Relaxed point defects in Zn2TiO4 (Imma)

Each is one defect in a periodic cell, named by the atoms that it adds and removes. Nearby atoms may have rearranged, and its site needn't be the most stable one. Unless it was free, the lattice is the bulk crystal's, which may come from another functional.

One interstitial Zn atom (O48Ti12Zn25, charge +2), loosely relaxed in r2SCAN:
85
Lattice="-2.9413 -8.9402 -4.3061 2.9413 -8.9402 4.3061 -5.8827 0 8.6122" pbc="T T T"
O -2.954 -8.867 -2.396
Zn -2.936 -10.399 -1.213
O -1.332 -10.421 -0.062
O -1.383 -4.465 -0.133
O -1.316 -13.408 -0.016
O -4.552 -10.46 -0.022
Ti -5.846 -8.936 0.014
Ti -0.033 -8.946 -0.019
O -4.541 -7.457 0.049
O -1.344 -7.438 0.021
Zn -2.928 -4.512 0.995
Zn -2.859 -13.415 1.249
Zn -2.926 -7.499 1.229
O -0.003 -15.042 1.862
O -0.001 -11.77 1.862
O -5.866 -9.041 1.946
O -0.013 -9.002 1.913
O 0.003 -5.877 1.932
O 0.025 -3.039 1.927
Zn -1.469 -16.405 2.13
Zn -1.465 -10.417 2.136
Zn -4.393 -10.425 2.18
O -2.92 -14.994 2.379
O -2.922 -11.834 2.378
O -2.925 -9.033 2.392
O -2.944 -5.868 2.39
O -2.934 -3.119 2.38
Zn -1.09 -4.442 2.648
Zn 0.008 -13.405 2.759
Zn -5.876 -7.483 3.118
Zn 0.002 -7.462 3.093
O -1.56 -13.416 4.193
O -7.513 -7.463 4.233
O 1.611 -7.452 4.24
Ti -2.931 -14.93 4.306
O -4.233 -13.417 4.263
Ti -2.929 -11.906 4.299
O -7.518 -10.437 4.31
O -4.234 -10.438 4.343
O 1.6 -10.439 4.328
Ti -2.903 -8.962 4.332
Ti 2.913 -8.925 4.284
O -4.248 -7.444 4.287
O -1.609 -7.436 4.29
O -1.599 -10.439 4.36
Ti -2.939 -6.01 4.385
Ti -2.939 -2.951 4.405
O -4.259 -4.476 4.474
O -1.607 -4.477 4.477
Zn -5.893 -10.386 5.458
Zn 0.019 -10.418 5.544
Zn -5.955 -4.469 5.547
O -2.947 -14.833 6.257
Zn -4.474 -13.411 6.349
O -2.957 -11.986 6.256
O -2.925 -8.847 6.257
O -2.935 -6.055 6.285
O -2.933 -2.893 6.288
Zn -7.359 -7.468 6.422
Zn -4.424 -7.461 6.465
Zn -1.452 -7.455 6.482
Zn -4.424 -1.472 6.466
O -5.885 -14.837 6.603
O -5.885 -11.978 6.604
O -5.896 -8.847 6.646
O 0.013 -8.863 6.692
O -5.904 -6.047 6.663
O -5.899 -2.886 6.659
Zn -1.829 -13.398 6.945
Zn -2.941 -10.401 7.429
Zn -2.947 -4.478 7.438
Ti -5.884 -14.914 8.523
Ti -5.882 -11.899 8.519
O -4.573 -10.411 8.545
O -4.566 -13.407 8.593
O -1.305 -10.455 8.588
O -4.579 -7.433 8.623
Ti -5.891 -5.986 8.585
O -4.592 -4.47 8.558
Ti -5.894 -2.945 8.58
O -1.292 -7.454 8.651
Zn -2.951 -7.488 9.764
Zn -4.346 -4.469 10.633
Zn -4.417 -10.403 10.728
O -2.956 -9.027 10.951
